Relaxed point defects in PbZn26Te27 (F-43m)

Each is one defect in a periodic cell, named by the atoms that it adds and removes. Nearby atoms may have rearranged, and its site needn't be the most stable one. Unless it was free, the lattice is the bulk crystal's, which may come from another functional.

One Te vacancy (PbTe26Zn26, charge +2), loosely relaxed in r2SCAN+rVV10:
53
Lattice="-9.1848 0 9.1848 0 9.1848 9.1848 -9.1848 9.1848 0" pbc="T T T"
Zn -3.086 6.11 3.037
Zn -0.37 3.42 3.391
Zn -5.739 8.805 3.445
Te -4.613 4.579 4.569
Te -7.723 7.633 4.582
Te -10.754 10.655 4.573
Zn -3.092 3.051 6.093
Zn -6.145 6.109 6.098
Zn -0.047 6.108 6.112
Zn -3.025 9.094 6.158
Zn -9.192 9.213 6.156
Zn -6.136 12.208 6.164
Te -7.731 4.594 7.615
Te -10.746 7.649 7.622
Te -4.626 7.62 7.649
Te -13.798 10.655 7.614
Te -10.742 13.738 7.628
Te -7.67 10.705 7.666
Zn -5.793 3.418 8.815
Zn -3.072 6.108 9.139
Zn -3.103 12.199 9.147
Zn -6.149 15.252 9.148
Zn -9.198 6.188 9.17
Zn -12.216 9.213 9.174
Zn -6.134 9.184 9.173
Zn -9.198 12.259 9.174
Pb -17.945 9.561 9.606
Te -10.754 4.594 10.635
Te -13.788 7.633 10.644
Te -7.673 7.661 10.697
Te -10.707 10.704 10.7
Te -4.619 10.709 10.697
Te -7.668 13.764 10.7
Te -10.745 16.8 10.718
Te -13.768 13.765 10.758
Zn -6.162 6.163 12.209
Zn -9.194 9.187 12.235
Zn -3.137 9.166 12.204
Zn -12.208 12.208 12.234
Zn -6.144 12.255 12.222
Zn -9.219 15.253 12.22
Te -10.719 7.62 13.741
Te -7.671 10.71 13.749
Te -13.714 10.711 13.842
Te -16.797 13.765 13.789
Te -10.73 13.757 13.776
Te -13.793 16.81 13.759
Zn -6.165 9.165 15.23
Zn -9.219 12.201 15.265
Zn -12.267 15.295 15.286
Te -10.722 10.701 16.831
Te -13.776 13.756 16.824
Te -16.835 16.799 16.806

One Te vacancy (PbTe26Zn26, charge -2), relaxed in r2SCAN+rVV10:
53
Lattice="-9.1848 0 9.1848 0 9.1848 9.1848 -9.1848 9.1848 0" pbc="T T T"
Zn -9.232 6.119 3.113
Zn -12.183 9.218 3.107
Te -10.61 10.793 4.509
Te -4.591 4.541 4.596
Te -7.676 7.597 4.646
Zn -6.157 6.073 6.136
Zn -9.247 9.183 6.077
Zn -12.275 12.16 6.148
Zn -15.294 9.197 6.182
Te -7.731 4.554 7.643
Te -4.615 7.641 7.626
Te -10.786 7.677 7.646
Te -7.673 10.71 7.631
Te -10.74 13.765 7.648
Te -13.962 10.789 7.828
Zn -9.278 6.109 9.142
Zn -15.244 6.097 9.156
Zn -3.038 6.192 9.192
Zn -12.365 9.168 9.184
Zn -6.133 9.196 9.175
Zn -9.197 12.255 9.191
Zn -6.646 3.159 9.658
Pb -17.505 9.792 9.907
Te -10.626 4.458 10.709
Te -7.684 7.637 10.686
Te -10.761 10.7 10.702
Te -4.569 10.695 10.707
Te -13.808 13.812 10.709
Te -7.662 13.777 10.721
Te -13.78 7.587 10.759
Te -10.674 16.869 10.752
Zn -17.513 12.295 11.581
Zn -15.698 9.337 11.989
Zn -12.202 6.032 12.183
Zn -9.211 9.174 12.233
Zn -12.349 12.219 12.243
Zn -6.142 12.22 12.23
Zn -6.097 6.193 12.276
Te -13.925 10.6 13.634
Te -16.813 13.768 13.733
Te -10.755 7.623 13.75
Te -7.675 10.686 13.791
Te -10.762 13.712 13.765
Te -13.754 16.886 13.802
Zn -12.331 9.255 15.225
Zn -15.28 12.215 15.237
Zn -9.198 6.131 15.285
Zn -12.268 15.279 15.293
Zn -9.302 12.16 15.355
Te -10.737 10.541 16.806
Te -13.758 13.699 16.825
Te -16.792 16.774 16.827
Zn -12.154 12.167 18.282

One Te vacancy (PbTe26Zn26, charge +1, atomic moments summing to 0.5 μB), relaxed in r2SCAN+rVV10:
53
Lattice="-9.1848 0 9.1848 0 9.1848 9.1848 -9.1848 9.1848 0" pbc="T T T"
Zn -6.28 9.16 2.906
Zn -3.085 6.119 3.046
Zn -0.324 3.417 3.401
Te -4.604 4.567 4.578
Te -7.692 7.615 4.582
Te -10.726 10.663 4.599
Zn -3.069 3.071 6.112
Zn -6.138 6.118 6.097
Zn -9.159 9.158 6.146
Zn -3.121 9.174 6.064
Zn -6.098 12.171 6.104
Zn -0.031 6.171 6.157
Te -7.73 4.563 7.614
Te -10.736 7.63 7.636
Te -4.613 7.63 7.639
Te -13.771 10.665 7.642
Te -10.72 13.765 7.648
Te -7.664 10.705 7.654
Zn -5.792 3.42 8.851
Zn -3.057 12.138 9.106
Zn -9.192 6.146 9.182
Zn -3.027 6.172 9.152
Zn -12.224 9.16 9.211
Zn -6.133 9.175 9.162
Zn -9.185 12.255 9.184
Pb -17.751 9.61 9.792
Te -10.751 4.556 10.645
Te -13.787 7.617 10.678
Te -7.673 7.655 10.696
Te -10.715 10.707 10.707
Te -4.607 10.696 10.698
Te -7.659 13.767 10.711
Te -13.736 13.805 10.759
Te -10.673 16.83 10.755
Zn -6.146 6.181 12.222
Zn -9.206 9.175 12.237
Zn -3.103 9.175 12.215
Zn -6.144 12.239 12.225
Zn -12.267 12.172 12.271
Zn -9.22 15.237 12.286
Te -13.875 10.623 13.68
Te -10.729 7.63 13.757
Te -7.671 10.696 13.762
Te -10.742 13.708 13.788
Te -16.789 13.807 13.822
Te -13.775 16.823 13.776
Zn -6.151 9.175 15.263
Zn -9.265 12.138 15.313
Zn -12.263 15.275 15.29
Te -10.732 10.591 16.823
Te -13.765 13.708 16.812
Te -16.793 16.825 16.878
Zn -15.266 15.235 18.336

One Te vacancy (PbTe26Zn26, charge -3, atomic moments summing to 0.5 μB), loosely relaxed in r2SCAN+rVV10:
53
Lattice="-9.1848 0 9.1848 0 9.1848 9.1848 -9.1848 9.1848 0" pbc="T T T"
Zn -12.202 9.161 3.087
Te -10.677 10.762 4.531
Te -4.601 4.584 4.587
Te -7.687 7.635 4.595
Zn -6.195 6.12 6.11
Zn -9.267 9.172 6.063
Zn -12.275 12.16 6.116
Zn -15.32 9.156 6.181
Te -4.624 7.638 7.631
Te -7.69 10.705 7.629
Te -10.751 13.766 7.623
Te -7.683 4.567 7.654
Te -10.763 7.641 7.651
Te -13.883 10.766 7.735
Zn -9.256 6.071 9.157
Zn -3.09 6.135 9.207
Zn -12.349 9.161 9.16
Zn -6.136 9.196 9.173
Zn -9.207 12.273 9.172
Zn -15.772 12.186 9.603
Pb -17.417 10.004 10.024
Te -10.635 4.486 10.738
Te -13.805 7.626 10.739
Te -7.678 7.628 10.695
Te -10.754 10.703 10.69
Te -4.593 10.698 10.719
Te -13.84 13.739 10.697
Te -7.677 13.801 10.706
Te -10.743 16.819 10.705
Zn -17.591 12.174 11.647
Zn -15.641 9.52 12.024
Zn -12.232 6.072 12.144
Zn -9.206 9.183 12.237
Zn -6.146 12.264 12.225
Zn -12.32 12.232 12.255
Zn -15.294 15.313 12.265
Zn -9.278 15.332 12.278
Te -10.752 7.624 13.738
Te -13.841 10.643 13.719
Te -16.836 13.721 13.715
Te -7.661 10.695 13.776
Te -10.745 13.701 13.8
Te -13.783 16.844 13.79
Zn -9.176 6.114 15.254
Zn -12.267 9.259 15.288
Zn -15.289 12.229 15.255
Zn -12.275 15.276 15.295
Zn -9.258 12.175 15.383
Te -13.74 13.684 16.841
Te -16.852 16.764 16.803
Te -10.676 10.56 16.864
Zn -12.135 12.169 18.32
Zn -15.265 15.317 18.303

One Zn vacancy (PbTe27Zn25, charge -2), loosely relaxed in r2SCAN+rVV10:
53
Lattice="-9.1848 0 9.1848 0 9.1848 9.1848 -9.1848 9.1848 0" pbc="T T T"
Pb -8.962 8.965 0.211
Zn -9.177 12.184 3.045
Zn -3.168 0.054 3.14
Zn -6.144 3.142 3.052
Te -4.595 4.635 4.599
Te -7.676 7.652 4.59
Te -10.737 10.721 4.603
Zn -5.933 0.111 6.034
Zn -12.23 6.128 6.101
Zn -9.212 9.185 6.122
Zn -3.065 9.197 6.147
Zn -9.089 3.153 6.2
Zn -6.218 6.101 6.181
Zn -12.274 12.24 6.163
Te -10.705 7.624 7.658
Te -4.606 7.649 7.662
Te -7.676 10.725 7.659
Te -13.816 10.807 7.676
Te -10.731 13.838 7.656
Te -7.527 4.508 7.767
Zn -15.23 6.117 9.143
Zn -9.121 6.062 9.111
Zn -12.279 9.249 9.068
Zn -12.204 3.056 9.208
Zn -6.142 9.186 9.19
Zn -9.218 12.292 9.178
Zn -12.408 15.207 9.267
Te -13.936 13.613 10.582
Te -10.712 4.607 10.733
Te -7.661 7.64 10.72
Te -13.795 7.702 10.694
Te -10.74 10.734 10.694
Te -4.623 10.743 10.717
Te -7.68 13.854 10.696
Te -16.588 11.04 10.777
Te -11.049 16.642 10.972
Zn -12.271 6.171 12.224
Zn -9.176 9.233 12.219
Zn -15.395 9.268 12.235
Zn -12.336 12.342 12.181
Zn -15.253 15.213 12.159
Zn -9.261 15.291 12.333
Te -16.85 13.733 13.75
Te -13.792 16.778 13.74
Te -10.709 7.676 13.768
Te -13.757 10.694 13.791
Te -7.635 10.742 13.762
Te -10.722 13.689 13.823
Zn -9.175 6.094 15.236
Zn -15.309 12.241 15.284
Te -16.535 16.663 16.497
Te -10.715 10.745 16.815
Te -13.723 13.713 16.836

One Pb vacancy (Te27Zn26, charge -2), relaxed in r2SCAN+rVV10:
53
Lattice="-9.1848 0 9.1848 0 9.1848 9.1848 -9.1848 9.1848 0" pbc="T T T"
Zn -6.145 3.106 3.039
Te -4.592 4.616 4.587
Te -7.661 7.659 4.575
Te -10.732 10.729 4.569
Zn -3.048 3.098 6.132
Zn -6.145 6.151 6.141
Zn -9.197 9.208 6.093
Te -10.723 7.653 7.642
Te -13.795 10.73 7.636
Te -7.661 10.726 7.648
Te -10.716 13.83 7.649
Te -7.651 4.561 7.656
Te -4.575 7.654 7.663
Zn -9.195 6.105 9.172
Zn -12.271 9.208 9.171
Zn -6.102 9.208 9.174
Zn -9.193 12.305 9.173
Zn -15.375 12.179 9.268
Zn -12.212 15.376 9.288
Te -16.955 10.596 10.594
Te -10.653 16.938 10.646
Te -10.71 4.559 10.714
Te -13.79 7.659 10.706
Te -7.657 7.654 10.703
Te -10.716 10.728 10.707
Te -4.583 10.727 10.725
Te -13.787 13.758 10.705
Te -7.663 13.83 10.705
Zn -6.129 6.108 12.239
Zn -12.223 6.152 12.223
Zn -15.37 9.284 12.18
Zn -18.283 12.177 12.176
Zn -9.292 15.382 12.206
Zn -12.222 18.304 12.205
Zn -9.182 9.205 12.256
Zn -12.268 12.264 12.267
Te -10.7 7.657 13.792
Te -13.767 10.677 13.784
Te -7.641 10.725 13.786
Te -16.847 13.757 13.764
Te -10.699 13.756 13.788
Te -13.782 16.82 13.766
Zn -15.286 12.264 15.284
Zn -12.263 15.287 15.288
Zn -18.261 15.378 15.341
Zn -15.342 18.303 15.33
Zn -12.168 9.277 15.385
Zn -9.266 12.175 15.378
Te -13.763 13.755 16.851
Te -16.9 16.938 16.9
Te -10.583 10.595 16.969
Zn -12.173 12.174 18.285
Zn -15.343 15.38 18.261

One interstitial Te atom (PbTe28Zn26, charge -2), loosely relaxed in r2SCAN+rVV10:
55
Lattice="-9.1848 0 9.1848 0 9.1848 9.1848 -9.1848 9.1848 0" pbc="T T T"
Zn -3 3.048 0.082
Te -10.083 9.579 2.28
Zn -6.14 3.18 3.082
Zn -9.149 6.051 3.135
Zn -12.265 9.572 3.561
Te -7.704 7.808 4.516
Te -4.604 4.738 4.607
Te -10.664 11.137 5.055
Zn -6.185 6.333 6.039
Zn -15.209 9.212 6.088
Zn -9.108 2.999 6.234
Zn -12.164 6.086 6.167
Zn -9.203 9.304 6.174
Zn -3.165 3.339 6.305
Te -7.6 4.684 7.59
Te -13.679 10.726 7.584
Te -10.65 7.659 7.681
Te -4.576 7.693 7.682
Te -7.568 10.744 7.724
Te -10.617 13.903 7.676
Zn -6.058 3.072 8.954
Pb -0.885 8.112 8.98
Zn -3.253 5.892 9.118
Zn -15.155 6.141 9.129
Zn -9.119 6.149 9.211
Zn -12.189 9.228 9.181
Zn -9.135 12.318 9.191
Zn -6.034 9.259 9.286
Te -16.528 10.579 10.258
Te -10.601 4.587 10.726
Te -13.661 7.636 10.712
Te -10.673 10.778 10.719
Te -13.968 13.617 10.696
Te -7.592 13.873 10.69
Te -7.597 7.686 10.762
Te -4.587 10.8 10.866
Te -11.411 15.821 11.309
Zn -18.21 11.924 11.891
Zn -15.281 9.289 12.091
Zn -12.125 6.14 12.234
Zn -9.155 9.245 12.265
Zn -12.243 12.318 12.262
Zn -15.269 15.297 12.283
Te -16.824 13.631 13.633
Te -13.774 10.695 13.746
Te -10.643 7.675 13.81
Te -7.591 10.744 13.802
Te -13.699 16.833 13.842
Te -10.633 13.634 13.927
Zn -18.189 15.26 15.183
Zn -12.236 9.264 15.301
Zn -15.282 12.268 15.283
Te -16.616 16.75 16.699
Te -10.743 10.758 16.825
Te -13.697 13.709 16.852

One interstitial Te atom (PbTe28Zn26, charge -1, atomic moments summing to 0.6 μB), relaxed in r2SCAN+rVV10:
55
Lattice="-9.1848 0 9.1848 0 9.1848 9.1848 -9.1848 9.1848 0" pbc="T T T"
Zn -2.995 3.046 0.073
Te -9.882 9.518 2.002
Zn -6.102 3.164 3.05
Zn -9.217 6.081 3.136
Zn -12.23 9.354 3.286
Te -7.692 7.75 4.529
Te -4.581 4.686 4.608
Te -10.714 10.918 4.882
Zn -6.168 6.268 6.041
Zn -6.046 0.087 6.129
Zn -9.084 3.045 6.152
Zn -3.085 3.237 6.217
Zn -12.207 6.105 6.18
Zn -9.179 9.245 6.173
Te -7.614 4.68 7.599
Te -4.593 7.702 7.633
Te -13.66 10.734 7.622
Te -10.662 7.646 7.694
Te -7.591 10.728 7.705
Te -10.625 13.823 7.669
Pb -0.992 8.1 8.703
Zn -6.01 3.136 8.942
Zn -3.248 5.939 9.064
Zn -15.178 6.125 9.212
Zn -9.142 6.132 9.231
Zn -12.178 9.211 9.21
Zn -9.134 12.269 9.21
Zn -6.067 9.225 9.251
Te -16.488 10.84 10.525
Te -13.892 13.662 10.717
Te -7.642 13.857 10.718
Te -10.628 4.574 10.758
Te -13.67 7.652 10.751
Te -7.594 7.656 10.756
Te -10.663 10.743 10.754
Te -4.572 10.753 10.803
Te -11.494 16.011 11.311
Zn -18.274 12.067 12.135
Zn -15.278 9.253 12.164
Zn -12.133 6.142 12.276
Zn -9.125 9.207 12.274
Zn -12.246 12.27 12.277
Zn -15.261 15.31 12.302
Te -16.809 13.708 13.733
Te -10.632 7.674 13.837
Te -13.79 10.717 13.772
Te -7.576 10.751 13.774
Te -10.681 13.671 13.904
Te -13.766 16.849 13.893
Zn -12.226 9.297 15.277
Zn -15.276 12.283 15.325
Zn -18.176 15.315 15.275
Te -10.724 10.825 16.765
Te -16.601 16.816 16.799
Te -13.715 13.732 16.896

One interstitial Zn atom (PbTe27Zn27, charge +2), loosely relaxed in r2SCAN+rVV10:
55
Lattice="-9.1848 0 9.1848 0 9.1848 9.1848 -9.1848 9.1848 0" pbc="T T T"
Pb -8.86 9.023 0.292
Zn -3.129 6.104 2.983
Zn -0.13 3.162 3.109
Zn -6.043 9.093 3.091
Te -4.615 4.579 4.524
Te -7.691 7.638 4.525
Te -10.743 10.688 4.54
Zn -3.107 3.046 6.028
Zn -6.157 6.1 6.016
Zn -9.218 9.174 6.061
Zn -0.175 6.212 6.176
Zn -2.899 9.028 6.241
Zn -6.135 12.22 6.212
Te -7.665 4.598 7.595
Te -10.718 7.638 7.604
Te -4.652 7.621 7.59
Te -13.777 10.688 7.58
Te -7.695 10.675 7.611
Te -10.748 13.713 7.594
Zn -6.016 3.162 9.012
Zn -3.001 6.192 8.996
Zn -9.207 6.113 9.128
Zn -12.259 9.173 9.106
Zn -6.141 9.192 9.147
Zn -9.183 12.245 9.148
Zn -3.037 12.177 9.175
Te -13.8 7.636 10.626
Te -7.688 7.645 10.644
Te -10.718 10.675 10.636
Te -10.742 4.598 10.659
Te -4.62 10.698 10.67
Te -13.696 13.814 10.662
Te -7.67 13.773 10.656
Te -10.945 16.615 10.865
Te -16.481 11.114 11.023
Zn -6.141 6.249 12.188
Zn -9.181 9.193 12.19
Zn -3.148 9.204 12.233
Zn -12.102 12.212 12.216
Zn -6.144 12.26 12.181
Zn -9.197 15.212 12.261
Zn -14.983 12.517 12.565
Te -10.74 7.62 13.674
Te -7.654 10.695 13.705
Te -10.694 13.706 13.823
Te -16.879 13.833 13.817
Te -13.758 16.807 13.761
Te -13.657 10.607 13.861
Zn -6.097 9.208 15.186
Zn -9.142 12.181 15.289
Zn -12.233 15.29 15.286
Te -16.651 16.623 16.579
Te -10.665 10.681 16.841
Te -13.7 13.697 16.812
Zn -15.252 15.209 18.312

One interstitial Zn atom (PbTe27Zn27, charge +1, atomic moments summing to 0.6 μB), loosely relaxed in r2SCAN+rVV10:
55
Lattice="-9.1848 0 9.1848 0 9.1848 9.1848 -9.1848 9.1848 0" pbc="T T T"
Pb -8.79 9.11 0.368
Zn -3.125 6.113 2.989
Zn -6.04 9.12 3.099
Zn -0.127 3.156 3.151
Te -4.628 4.588 4.524
Te -7.705 7.637 4.511
Te -10.768 10.655 4.536
Zn -3.117 3.037 6.022
Zn -6.162 6.121 6.025
Zn -9.224 9.164 6.075
Zn -0.201 6.194 6.152
Zn -2.912 9.084 6.228
Zn -6.155 12.203 6.164
Te -7.659 4.592 7.593
Te -10.721 7.608 7.609
Te -4.648 7.654 7.569
Te -13.789 10.662 7.559
Te -7.698 10.659 7.63
Te -10.762 13.718 7.568
Zn -2.992 6.201 8.934
Zn -5.986 3.165 9.014
Zn -9.196 6.1 9.149
Zn -12.257 9.166 9.103
Zn -9.205 12.249 9.131
Zn -6.151 9.156 9.163
Zn -3.042 12.181 9.173
Te -13.584 13.832 10.506
Te -13.812 7.634 10.626
Te -10.707 10.658 10.635
Te -7.684 13.78 10.644
Te -10.744 4.585 10.676
Te -7.64 7.57 10.694
Te -4.634 10.691 10.67
Te -10.929 16.658 10.816
Te -16.377 11.237 11.13
Zn -9.172 9.153 12.178
Zn -3.175 9.164 12.227
Zn -12.164 12.207 12.177
Zn -6.155 12.268 12.171
Zn -9.235 15.227 12.241
Zn -15.286 15.257 12.224
Zn -14.828 12.748 12.677
Te -10.758 7.646 13.684
Te -7.658 10.688 13.689
Te -13.777 16.757 13.747
Te -10.71 13.683 13.794
Te -13.643 10.578 13.873
Te -17.004 13.826 13.924
Zn -6.109 9.171 15.161
Zn -9.146 12.182 15.282
Zn -12.242 15.261 15.276
Te -16.699 16.662 16.596
Te -13.725 13.68 16.803
Te -10.642 10.685 16.867
Zn -15.269 15.226 18.28

One interstitial Pb atom (Pb2Te27Zn26, charge +4), loosely relaxed in r2SCAN+rVV10:
55
Lattice="-9.1848 0 9.1848 0 9.1848 9.1848 -9.1848 9.1848 0" pbc="T T T"
Zn -3.087 3.049 0.066
Zn -6.123 6.114 0.115
Zn -3.075 0.112 3.033
Zn -0.105 3.049 3.072
Zn -3.081 6.044 3.059
Zn -9.063 6.106 3.068
Zn -6.076 9.001 3.106
Te -4.607 4.554 4.576
Te -7.647 7.611 4.635
Te -10.724 10.693 4.605
Zn -6.154 0.113 6.095
Zn -9.113 3.047 6.088
Zn -3.092 3.056 6.092
Zn -6.116 6.05 6.106
Zn -0.148 6.122 6.104
Zn -3.108 9.015 6.069
Zn -9.197 9.172 6.083
Zn -12.143 6.308 6.225
Zn -6.322 12.156 6.283
Te -7.68 4.566 7.644
Te -4.643 7.62 7.629
Te -13.768 10.689 7.639
Te -10.739 13.738 7.625
Te -10.656 7.697 7.707
Te -7.746 10.642 7.705
Zn -3.07 6.119 9.044
Zn -6.12 3.05 9.07
Pb -9.204 0.081 9.159
Zn -9.206 6.06 9.164
Zn -12.287 9.166 9.163
Zn -6.109 9.188 9.151
Zn -9.203 12.282 9.166
Te -7.75 7.712 10.604
Te -10.664 10.635 10.615
Te -13.785 13.775 10.605
Te -10.717 4.563 10.691
Te -13.735 7.61 10.718
Te -4.633 10.704 10.686
Te -7.659 13.744 10.705
Te -10.802 16.7 10.802
Te -16.649 10.806 10.906
Zn -12.1 12.13 12.046
Zn -6.277 6.31 12.088
Zn -9.214 9.174 12.243
Zn -6.127 12.251 12.236
Te -10.744 7.617 13.712
Te -7.685 10.7 13.718
Te -13.783 10.63 13.772
Te -16.945 13.779 13.769
Pb -13.8 13.753 13.752
Te -10.644 13.764 13.754
Te -13.797 16.942 13.75
Te -10.907 10.804 16.642
Te -16.76 16.703 16.741
Te -13.793 13.772 16.916

One interstitial Pb atom (Pb2Te27Zn26, charge +2), loosely relaxed in r2SCAN+rVV10:
55
Lattice="-9.1848 0 9.1848 0 9.1848 9.1848 -9.1848 9.1848 0" pbc="T T T"
Pb -1.5 1.26 1.535
Zn -6.19 3.27 3.043
Zn -6.057 9.161 3.125
Zn -9.228 6.128 3.182
Zn -3.439 0.116 3.381
Te -4.603 4.679 4.587
Te -7.68 7.695 4.603
Te -10.757 10.778 4.733
Zn -6.021 0.253 5.987
Zn -9.119 3.069 6.109
Zn -12.199 6.132 6.113
Zn -6.154 6.174 6.123
Zn -3.072 9.114 6.095
Zn -6.102 12.171 6.102
Zn -3.094 3.246 6.192
Zn -9.181 9.188 6.176
Te -7.659 4.61 7.639
Te -10.724 7.651 7.661
Te -4.632 7.682 7.661
Te -13.725 10.782 7.65
Te -7.678 10.759 7.664
Te -10.7 13.913 7.689
Zn -6.092 3.134 9.111
Zn -15.185 6.104 9.125
Zn -3.207 6.115 9.19
Zn -9.161 6.153 9.157
Zn -12.224 9.222 9.17
Zn -6.184 9.195 9.16
Zn -9.208 12.315 9.169
Pb -8.808 17.531 9.316
Te -10.712 4.621 10.695
Te -13.768 7.677 10.676
Te -7.666 7.659 10.708
Te -10.71 10.755 10.688
Te -4.711 10.799 10.708
Te -13.81 13.723 10.733
Te -7.71 13.932 10.652
Te -16.665 10.775 10.771
Te -11.234 16.611 11.178
Zn -6.149 6.119 12.184
Zn -12.27 6.179 12.229
Zn -9.193 9.224 12.195
Zn -12.24 12.242 12.247
Zn -18.303 12.359 12.332
Te -10.694 7.661 13.72
Te -7.652 10.794 13.674
Te -13.726 10.682 13.792
Te -16.772 13.746 13.781
Te -10.716 13.711 13.829
Te -13.883 16.747 13.854
Zn -9.204 6.099 15.188
Te -16.381 16.588 16.313
Te -10.601 10.563 16.746
Te -13.744 13.729 16.762
Zn -12.241 12.3 18.216

One interstitial Pb atom (Pb2Te27Zn26, charge +3, atomic moments summing to 0.7 μB), loosely relaxed in r2SCAN+rVV10:
55
Lattice="-9.1848 0 9.1848 0 9.1848 9.1848 -9.1848 9.1848 0" pbc="T T T"
Pb -9.176 9.176 0.004
Zn -3.072 3.037 0.053
Zn -6.124 6.114 0.072
Zn -3.084 0.08 3.045
Zn -0.096 3.043 3.057
Zn -9.107 6.114 3.061
Zn -3.086 6.076 3.056
Zn -6.106 9.062 3.075
Te -4.605 4.569 4.577
Te -7.656 7.624 4.608
Te -10.736 10.7 4.596
Zn -6.141 0.084 6.091
Zn -9.121 3.039 6.104
Zn -3.085 3.068 6.096
Zn -6.125 6.079 6.098
Zn -0.102 6.122 6.099
Zn -3.084 9.068 6.097
Zn -9.202 9.179 6.066
Zn -12.138 6.289 6.229
Zn -6.304 12.122 6.261
Te -7.671 4.579 7.637
Te -4.634 7.626 7.631
Te -13.773 10.699 7.627
Te -10.74 13.761 7.624
Te -10.66 7.701 7.705
Te -7.751 10.641 7.705
Zn -6.128 3.048 9.08
Zn -3.081 6.117 9.081
Zn -9.208 6.057 9.163
Zn -12.302 9.177 9.16
Zn -6.103 9.19 9.155
Zn -9.205 12.302 9.164
Te -7.751 7.712 10.612
Te -10.664 10.639 10.616
Te -13.791 13.756 10.604
Te -10.729 4.574 10.699
Te -13.76 7.622 10.71
Te -4.627 10.706 10.697
Te -7.661 13.764 10.705
Te -16.638 10.877 10.912
Te -10.905 16.646 10.881
Zn -6.284 6.281 12.083
Zn -12.111 12.115 12.066
Zn -6.128 12.262 12.232
Zn -9.211 9.184 12.259
Te -10.739 7.625 13.729
Te -7.668 10.706 13.729
Te -13.8 16.918 13.75
Te -13.78 10.612 13.773
Pb -13.796 13.743 13.757
Te -16.947 13.758 13.761
Te -10.636 13.751 13.765
Te -16.671 16.649 16.643
Te -10.89 10.837 16.654
Te -13.786 13.75 16.918

One interstitial Pb atom (Pb2Te27Zn26, charge +1, atomic moments summing to 0.5 μB), loosely relaxed in r2SCAN+rVV10:
55
Lattice="-9.1848 0 9.1848 0 9.1848 9.1848 -9.1848 9.1848 0" pbc="T T T"
Pb -1.136 1.085 1.142
Pb -8.159 8.11 1.121
Te -4.602 4.62 4.548
Te -7.676 7.669 4.614
Te -10.746 10.735 4.604
Zn -6.147 0.113 6.063
Zn -9.122 3.098 6.094
Zn -3.085 3.13 6.106
Zn -6.107 6.143 6.101
Zn -0.066 6.16 6.098
Zn -9.212 9.211 6.14
Zn -3.076 9.152 6.107
Zn -6.18 12.252 6.087
Te -7.667 4.645 7.625
Te -10.751 7.676 7.631
Te -4.621 7.676 7.647
Te -13.776 10.74 7.603
Te -7.692 10.747 7.638
Te -10.73 13.809 7.635
Zn -6.058 3.167 9.051
Zn -3.149 6.085 9.108
Zn -9.204 6.186 9.158
Zn -12.254 9.233 9.151
Zn -6.185 9.209 9.16
Zn -9.231 12.274 9.168
Te -10.759 4.635 10.65
Te -13.778 7.666 10.653
Te -7.688 7.682 10.7
Te -10.746 10.742 10.694
Te -4.655 10.765 10.657
Te -13.81 13.786 10.692
Te -7.67 13.8 10.658
Te -16.522 11.086 10.956
Te -11.133 16.491 11.07
Zn -6.159 6.149 12.189
Zn -12.269 6.158 12.198
Zn -9.215 9.231 12.219
Zn -12.287 12.265 12.216
Zn -6.149 12.311 12.203
Zn -9.237 3.255 12.34
Zn -15.199 9.194 12.334
Zn -3.301 9.258 12.372
Zn -9.193 15.175 12.384
Te -10.741 7.665 13.729
Te -7.664 10.765 13.709
Te -13.748 10.736 13.827
Te -10.76 13.711 13.833
Te -16.851 13.857 13.805
Te -13.891 16.838 13.81
Zn -12.26 15.357 15.267
Te -10.715 10.744 16.682
Te -13.792 13.779 16.742
Te -16.786 16.833 16.654
Zn -12.282 12.29 18.202
Zn -15.265 15.303 18.219

Te in place of one Zn atom (PbTe28Zn25, charge +2), loosely relaxed in r2SCAN+rVV10:
54
Lattice="-9.1848 0 9.1848 0 9.1848 9.1848 -9.1848 9.1848 0" pbc="T T T"
Zn -3.064 3.07 0.022
Zn -6.124 3.14 2.985
Zn -6.08 9.124 3.196
Zn -0.216 3.313 3.307
Te -4.558 4.648 4.493
Te -10.73 10.594 4.549
Te -7.736 7.561 4.563
Zn -2.867 3.239 5.903
Zn -6.06 6.152 6.012
Zn -6.011 0.137 6.051
Zn -9.167 9.157 6.138
Zn -9.127 2.976 6.152
Te -13.357 10.699 7.343
Te -4.646 7.742 7.533
Te -10.556 13.835 7.516
Te -7.683 4.678 7.618
Te -10.672 7.593 7.648
Te -7.669 10.727 7.615
Zn -3.144 6.05 8.736
Te -15.482 11.828 9.064
Zn -15.238 6.155 9.182
Zn -12.133 9.202 9.159
Zn -6.15 9.236 9.158
Zn -9.162 12.277 9.155
Zn -9.207 6.174 9.288
Pb -9.337 17.991 9.56
Te -10.768 4.646 10.73
Te -7.629 7.688 10.709
Te -13.777 7.77 10.679
Te -4.607 10.712 10.699
Te -10.67 10.753 10.688
Te -7.67 13.845 10.664
Te -13.633 13.897 10.693
Te -11.394 16.206 10.999
Te -17.044 10.772 11.268
Zn -6.146 6.151 12.218
Zn -12.245 6.268 12.212
Zn -9.146 9.249 12.235
Zn -12.22 12.211 12.242
Zn -3.276 9.147 12.32
Zn -9.279 15.139 12.306
Te -7.589 10.77 13.741
Te -10.672 7.726 13.756
Te -13.768 10.743 13.792
Te -16.795 13.837 13.809
Te -10.723 13.63 13.905
Te -13.852 16.754 13.86
Zn -9.049 6.309 15.263
Zn -12.185 9.256 15.273
Zn -15.302 12.271 15.322
Zn -12.242 15.269 15.339
Te -16.625 16.937 16.784
Te -10.709 10.732 16.882
Te -13.764 13.752 16.871
